Relaxed structures from a DFT study of one Bi atom on free-standing monolayer 1H-MoSe2 with a vacancy of one Mo and three of its Se neighbours (cut from the upper face)

They can include metastable forms and reference structures, such as a clean host or a free molecule. Learned potentials proposed many of the starting structures, and made any amorphous part.

A slab (BiMo26Se51, net moment 1 μB), relaxed in r2SCAN+rVV10:
78
Lattice="14.8664 8.5831 0 -14.8664 8.5831 0 0 0 17" pbc="T T F"
Se -3.29 1.927 6.721
Se 3.285 1.968 6.694
Se 1.634 4.763 6.723
Se 4.96 4.808 6.716
Se 8.265 4.785 6.722
Se -9.871 7.631 6.72
Se -6.604 7.625 6.75
Se -3.307 7.599 6.748
Se 3.294 7.652 6.734
Se 6.598 7.661 6.73
Se 9.902 7.676 6.707
Se -8.246 10.492 6.724
Se -4.959 10.47 6.728
Se -1.671 10.461 6.737
Se 1.639 10.488 6.742
Se 4.939 10.512 6.749
Se -3.308 13.335 6.684
Se -0.03 13.339 6.683
Se 3.305 13.367 6.723
Se -1.638 4.691 6.766
Se -8.271 4.781 6.761
Se -4.968 4.762 6.762
Se -0.012 7.59 6.762
Se 8.247 10.506 6.759
Se -13.22 7.718 6.895
Se 13.491 7.834 7.309
Mo -1.707 14.269 8.315
Mo 1.598 14.261 8.348
Mo -1.707 2.8 8.438
Mo 1.719 2.909 8.412
Mo 4.972 2.895 8.361
Mo -9.93 5.747 8.408
Mo -6.614 5.727 8.418
Mo -3.301 5.698 8.41
Mo -0.001 5.662 8.414
Mo 3.299 5.742 8.38
Mo 6.609 5.751 8.376
Mo 9.935 5.751 8.365
Mo -8.251 8.593 8.401
Mo -4.953 8.573 8.405
Mo -1.667 8.56 8.405
Mo 1.641 8.579 8.402
Mo 4.946 8.598 8.4
Mo 8.246 8.588 8.405
Mo 11.489 8.62 8.362
Mo -11.473 8.657 8.359
Mo -3.325 11.44 8.387
Mo -0.032 11.441 8.38
Mo 9.905 11.439 8.419
Mo -6.599 11.45 8.377
Mo 3.285 11.463 8.402
Mo 6.591 11.455 8.412
Se 0.077 1.418 9.338
Se 4.968 4.791 10.027
Se 8.276 4.791 10.017
Se -8.253 10.523 10.037
Se -4.963 10.495 10.05
Se -1.672 10.484 10.044
Se 1.623 10.499 10.046
Se -3.307 13.384 10.032
Se -0.082 13.386 10.021
Se 3.345 1.937 10.051
Se -1.664 4.684 10.071
Se 1.681 4.749 10.072
Se -8.28 4.782 10.066
Se -4.962 4.764 10.071
Se -6.611 7.64 10.069
Se -3.307 7.61 10.069
Se -0.008 7.6 10.056
Se 3.297 7.638 10.056
Se 6.598 7.638 10.056
Se 9.927 7.62 10.055
Se -9.925 7.651 10.075
Se 11.554 10.426 10.1
Se 4.931 10.506 10.063
Se 8.241 10.494 10.068
Se 3.253 13.396 10.058
Bi -13.333 7.699 10.317

A slab (BiMo26Se51, net moment 1 μB), relaxed in r2SCAN+rVV10:
78
Lattice="14.8664 8.5831 0 -14.8664 8.5831 0 0 0 17" pbc="T T F"
Bi 0.001 1.883 6.636
Se -3.32 13.313 6.933
Se -0.001 13.316 6.881
Se 3.316 13.314 6.934
Se -4.973 4.766 7.041
Se -1.658 4.757 6.99
Se 1.657 4.757 6.989
Se 4.971 4.766 7.041
Se -9.843 7.645 6.967
Se -6.581 7.626 7.041
Se -3.297 7.625 7.041
Se -0.001 7.616 7.041
Se 3.295 7.625 7.04
Se 6.579 7.626 7.041
Se 9.838 7.643 6.965
Se -11.484 10.52 6.969
Se -8.231 10.49 7.045
Se -4.949 10.473 7.028
Se -1.642 10.476 7.026
Se 1.641 10.476 7.026
Se 4.948 10.474 7.029
Se 8.23 10.491 7.045
Se 11.486 10.52 6.97
Se -6.613 13.344 7.03
Se 6.61 13.346 7.031
Se 13.334 7.806 7.335
Se -13.346 7.815 7.353
Mo -1.658 14.28 8.494
Mo 1.654 14.281 8.495
Mo -1.749 2.847 8.64
Mo 1.752 2.845 8.637
Mo -9.945 5.742 8.642
Mo 9.941 5.74 8.641
Mo -11.445 8.598 8.589
Mo 11.442 8.592 8.586
Mo -6.61 5.724 8.698
Mo -3.304 5.71 8.687
Mo -0.001 5.679 8.672
Mo 3.302 5.711 8.686
Mo 6.608 5.724 8.698
Mo -8.234 8.57 8.697
Mo -4.94 8.582 8.704
Mo -1.646 8.579 8.695
Mo 1.645 8.579 8.695
Mo 4.937 8.583 8.704
Mo 8.232 8.571 8.697
Mo -9.886 11.44 8.7
Mo -6.581 11.439 8.693
Mo 6.58 11.439 8.693
Mo 9.885 11.44 8.699
Mo -3.298 11.452 8.667
Mo -0.001 11.488 8.653
Mo 3.296 11.453 8.668
Se -0.001 1.558 9.847
Se -0.002 13.568 10.24
Se -1.647 4.714 10.33
Se 1.645 4.712 10.329
Se -9.933 7.61 10.328
Se -0.001 7.596 10.34
Se 9.93 7.608 10.327
Se -11.555 10.4 10.337
Se 11.555 10.396 10.334
Se -1.632 10.523 10.326
Se 1.631 10.523 10.326
Se -6.564 13.365 10.326
Se -3.23 13.422 10.265
Se 3.226 13.422 10.266
Se 6.562 13.366 10.327
Se -4.957 4.764 10.354
Se 4.955 4.764 10.354
Se -6.594 7.625 10.364
Se -3.288 7.615 10.356
Se 3.287 7.614 10.356
Se 6.593 7.626 10.363
Se -8.233 10.485 10.354
Se -4.923 10.504 10.353
Se 4.922 10.504 10.353
Se 8.232 10.485 10.354

A slab (BiMo26Se51, net moment 1 μB), relaxed in r2SCAN+rVV10:
78
Lattice="14.8664 8.5831 0 -14.8664 8.5831 0 0 0 17" pbc="T T F"
Bi 12.432 7.255 5.593
Se -3.259 1.945 8.018
Se 3.313 1.934 8.036
Se -9.862 7.666 8.028
Se 9.912 7.667 8.011
Se -3.291 13.319 7.97
Se 0.039 13.331 7.951
Se 3.351 13.318 7.987
Se -1.599 4.729 8.077
Se 1.66 4.708 8.092
Se -8.228 4.772 8.066
Se -4.924 4.78 8.072
Se 4.983 4.769 8.081
Se -6.563 7.633 8.075
Se -3.257 7.626 8.084
Se 0.035 7.589 8.11
Se 3.322 7.616 8.091
Se 6.623 7.632 8.077
Se 13.332 7.761 8.119
Se -8.226 10.493 8.08
Se -4.92 10.475 8.067
Se -1.601 10.476 8.075
Se 1.677 10.472 8.084
Se 4.985 10.472 8.07
Se 8.284 10.499 8.068
Se -6.584 13.352 8.059
Se -13.381 7.805 8.479
Mo -1.642 14.291 9.543
Mo 11.541 8.606 9.633
Mo 1.717 14.285 9.57
Mo -1.659 2.823 9.726
Mo 1.707 2.796 9.738
Mo -4.92 2.863 9.716
Mo -9.911 5.744 9.69
Mo -6.576 5.727 9.729
Mo -3.264 5.714 9.731
Mo 3.326 5.705 9.74
Mo 6.642 5.727 9.73
Mo -11.462 8.614 9.671
Mo -8.217 8.577 9.734
Mo -4.913 8.581 9.739
Mo -1.614 8.577 9.748
Mo 4.979 8.578 9.743
Mo 8.288 8.582 9.725
Mo -9.885 11.441 9.732
Mo -6.563 11.446 9.721
Mo 3.341 11.449 9.718
Mo 6.629 11.443 9.723
Mo -3.267 11.457 9.706
Mo 0.036 11.488 9.708
Mo -4.89 14.332 9.67
Mo 0.028 5.656 9.755
Mo 1.68 8.573 9.753
Se -0.012 1.317 10.607
Se 9.993 7.624 11.349
Se -3.21 13.427 11.309
Se 3.285 13.41 11.332
Se 0.026 13.567 11.284
Se -1.64 4.678 11.395
Se 1.691 4.664 11.395
Se -8.261 4.783 11.361
Se -4.926 4.761 11.381
Se 4.994 4.762 11.388
Se -9.908 7.617 11.374
Se -6.571 7.629 11.395
Se -3.265 7.621 11.401
Se 0.03 7.595 11.403
Se 3.33 7.614 11.407
Se 6.647 7.63 11.393
Se -11.548 10.422 11.402
Se 11.607 10.413 11.372
Se -8.218 10.496 11.383
Se -4.903 10.509 11.381
Se -1.606 10.529 11.373
Se 1.672 10.525 11.378
Se 4.977 10.5 11.39
Se 8.291 10.497 11.377
Se -6.532 13.372 11.355

A slab (BiMo26Se51, net moment 1 μB), relaxed in r2SCAN+rVV10:
78
Lattice="14.8664 8.5831 0 -14.8664 8.5831 0 0 0 17" pbc="T T F"
Se -13.107 7.587 6.532
Se 13.144 7.607 6.461
Se 3.397 13.245 6.509
Se -3.37 13.282 6.53
Se 0.005 13.325 6.483
Se -9.871 7.667 6.609
Se 9.912 7.677 6.619
Se 4.904 4.744 6.72
Se -8.208 4.755 6.653
Se -4.907 4.76 6.722
Se 8.222 4.76 6.657
Se -6.589 7.627 6.69
Se -3.278 7.607 6.73
Se 3.281 7.591 6.726
Se 6.606 7.615 6.689
Se 4.986 10.444 6.664
Se -8.315 10.497 6.692
Se -4.973 10.467 6.672
Se -1.645 10.465 6.668
Se 1.65 10.454 6.662
Se 8.317 10.493 6.691
Se -3.14 1.96 6.769
Se 3.108 1.954 6.767
Se -1.584 4.686 6.836
Se 1.561 4.68 6.828
Se -0.003 7.577 6.77
Mo -1.744 14.33 8.046
Mo 1.768 14.267 8.034
Mo -11.542 8.516 8.236
Mo -6.593 5.719 8.345
Mo 6.595 5.709 8.345
Mo 9.931 5.74 8.258
Mo 11.58 8.546 8.265
Mo -8.266 8.573 8.336
Mo 8.282 8.573 8.333
Mo -6.62 11.44 8.324
Mo 3.321 11.442 8.288
Mo 6.623 11.432 8.32
Mo -3.304 11.467 8.296
Mo 0.008 11.496 8.266
Mo 4.947 14.308 8.251
Mo 4.906 2.84 8.375
Mo -4.92 2.856 8.379
Mo -3.296 5.723 8.415
Mo 3.286 5.705 8.408
Mo -4.952 8.586 8.356
Mo -1.648 8.603 8.382
Mo 1.651 8.593 8.378
Mo 4.962 8.569 8.351
Mo -0.007 5.712 8.492
Mo -1.569 2.878 8.589
Mo 1.523 2.877 8.587
Bi -0.2 0.221 8.709
Se 0.006 13.614 9.757
Se -9.959 7.585 9.949
Se 3.252 13.417 9.878
Se -3.232 13.453 9.882
Se 4.965 4.74 10.029
Se -4.973 4.756 10.035
Se -6.618 7.628 10.003
Se 6.63 7.619 9.999
Se 9.986 7.596 9.959
Se -3.313 7.668 10.041
Se 3.316 7.651 10.033
Se -11.593 10.344 10.028
Se -8.265 10.48 9.996
Se -4.943 10.527 9.98
Se 4.954 10.506 9.977
Se 8.26 10.478 9.997
Se -1.628 10.583 9.968
Se 1.641 10.57 9.964
Se -6.568 13.363 9.957
Se 6.574 13.356 9.954
Se 0.001 7.691 10.076
Se 11.555 10.378 10.051
Se -1.711 4.812 10.158
Se 1.697 4.801 10.152
Se -0.01 2.174 10.538

A slab (BiMo26Se51, net moment 1 μB), relaxed in r2SCAN+rVV10:
78
Lattice="14.8664 8.5831 0 -14.8664 8.5831 0 0 0 17" pbc="T T F"
Se -3.349 1.937 6.753
Se 3.353 1.958 6.814
Se 1.69 4.836 6.808
Se -1.701 4.867 6.778
Se 9.822 7.624 6.789
Se -3.319 13.301 6.834
Se -0.024 13.26 6.816
Se -4.984 4.769 6.908
Se 4.97 4.795 6.896
Se 8.246 4.763 6.898
Se -9.861 7.611 6.86
Se -6.607 7.624 6.926
Se -3.335 7.647 6.903
Se 6.586 7.644 6.905
Se -0.005 7.655 6.891
Se 3.314 7.654 6.911
Se -8.25 10.49 6.905
Se -4.973 10.476 6.913
Se -1.674 10.466 6.902
Se 1.658 10.479 6.908
Se 4.965 10.49 6.925
Se 8.247 10.509 6.91
Se 3.328 13.315 6.867
Se 6.596 13.354 6.938
Se 0.006 1.854 7.04
Se 1.633 16.22 7.023
Se -1.543 16.261 7.119
Mo -1.668 2.964 8.332
Mo 11.481 8.56 8.346
Mo 1.661 2.971 8.411
Mo -1.688 14.232 8.443
Mo -4.924 2.843 8.534
Mo 4.96 2.888 8.542
Mo -3.309 5.729 8.543
Mo -0.006 5.701 8.498
Mo 9.935 5.741 8.51
Mo 8.258 8.582 8.548
Mo -11.465 8.665 8.466
Mo 1.595 14.157 8.476
Mo -9.948 5.742 8.567
Mo -6.611 5.723 8.586
Mo 3.299 5.737 8.553
Mo 6.608 5.743 8.56
Mo -8.263 8.584 8.569
Mo -4.965 8.583 8.585
Mo -1.674 8.57 8.559
Mo 1.65 8.58 8.564
Mo 4.958 8.59 8.585
Mo -6.61 11.445 8.567
Mo -3.325 11.44 8.56
Mo -0.021 11.417 8.55
Mo 3.309 11.438 8.57
Mo 6.607 11.443 8.588
Bi 0.942 16.605 9.664
Se -3.089 1.798 10.078
Se -1.627 4.702 10.14
Se 9.991 7.648 10.149
Se 3.214 1.952 10.156
Se -4.932 4.735 10.211
Se 1.608 4.743 10.176
Se 4.954 4.78 10.212
Se 8.288 4.797 10.195
Se -6.621 7.631 10.244
Se -3.308 7.609 10.229
Se -0.012 7.59 10.191
Se 3.295 7.625 10.23
Se 6.626 7.638 10.23
Se -9.973 7.665 10.212
Se -8.276 10.505 10.219
Se -4.963 10.5 10.236
Se -1.669 10.477 10.216
Se 1.64 10.485 10.22
Se 4.953 10.496 10.247
Se 8.303 10.485 10.213
Se -3.291 13.399 10.183
Se -0.072 13.369 10.192
Se 3.239 13.379 10.207
Se 6.581 13.365 10.232

A slab (BiMo26Se51, net moment 1 μB), relaxed in r2SCAN+rVV10:
78
Lattice="14.8664 8.5831 0 -14.8664 8.5831 0 0 0 17" pbc="T T F"
Se -3.303 1.915 6.715
Se 3.302 1.917 6.712
Se -1.658 4.76 6.725
Se 1.657 4.761 6.725
Se -8.294 4.791 6.804
Se -4.985 4.772 6.786
Se 4.983 4.772 6.785
Se 8.292 4.79 6.803
Se -6.628 7.647 6.799
Se -3.325 7.641 6.774
Se -0.001 7.608 6.786
Se 3.323 7.642 6.774
Se 6.626 7.648 6.8
Se -9.939 7.669 6.783
Se 9.937 7.669 6.783
Se -8.248 10.499 6.797
Se -4.946 10.511 6.801
Se -1.657 10.486 6.792
Se 1.656 10.486 6.792
Se 4.945 10.512 6.801
Se 8.247 10.499 6.798
Se -0.001 13.329 6.816
Se -3.249 13.395 6.793
Se 3.247 13.396 6.793
Se -13.349 7.715 6.89
Se 13.345 7.714 6.889
Mo -1.732 2.882 8.386
Mo 1.733 2.882 8.385
Mo -3.306 5.726 8.414
Mo 0 5.658 8.407
Mo 3.304 5.726 8.414
Mo -11.617 8.605 8.363
Mo -1.665 8.565 8.437
Mo 1.663 8.565 8.437
Mo 11.615 8.601 8.364
Mo -9.917 11.435 8.434
Mo 9.916 11.435 8.435
Mo -6.626 5.737 8.452
Mo 6.625 5.738 8.452
Mo -9.966 5.754 8.452
Mo 9.964 5.753 8.452
Mo -8.279 8.598 8.463
Mo -4.962 8.593 8.451
Mo 4.961 8.594 8.452
Mo 8.278 8.598 8.463
Mo -0.001 11.401 8.457
Mo -6.599 11.46 8.455
Mo -3.291 11.47 8.456
Mo 3.289 11.471 8.456
Mo 6.597 11.46 8.455
Mo -1.583 14.313 8.467
Mo 1.579 14.314 8.468
Se 0 1.455 9.192
Se -1.669 4.711 10.067
Se 1.668 4.71 10.067
Se -8.291 4.797 10.102
Se -4.953 4.768 10.082
Se 4.952 4.768 10.081
Se 8.29 4.797 10.102
Se -6.622 7.641 10.113
Se -3.312 7.613 10.096
Se -0.001 7.576 10.07
Se 3.31 7.614 10.096
Se 6.62 7.641 10.114
Se -10.01 7.656 10.082
Se 10.008 7.655 10.083
Se -11.61 10.436 10.086
Se 11.609 10.435 10.085
Se -8.267 10.511 10.109
Se -4.947 10.508 10.11
Se -1.666 10.455 10.105
Se 1.664 10.456 10.106
Se 4.945 10.509 10.11
Se 8.265 10.511 10.11
Se -3.255 13.409 10.12
Se 3.253 13.41 10.12
Se -0.002 13.242 10.188
Bi -0.004 16.073 10.288
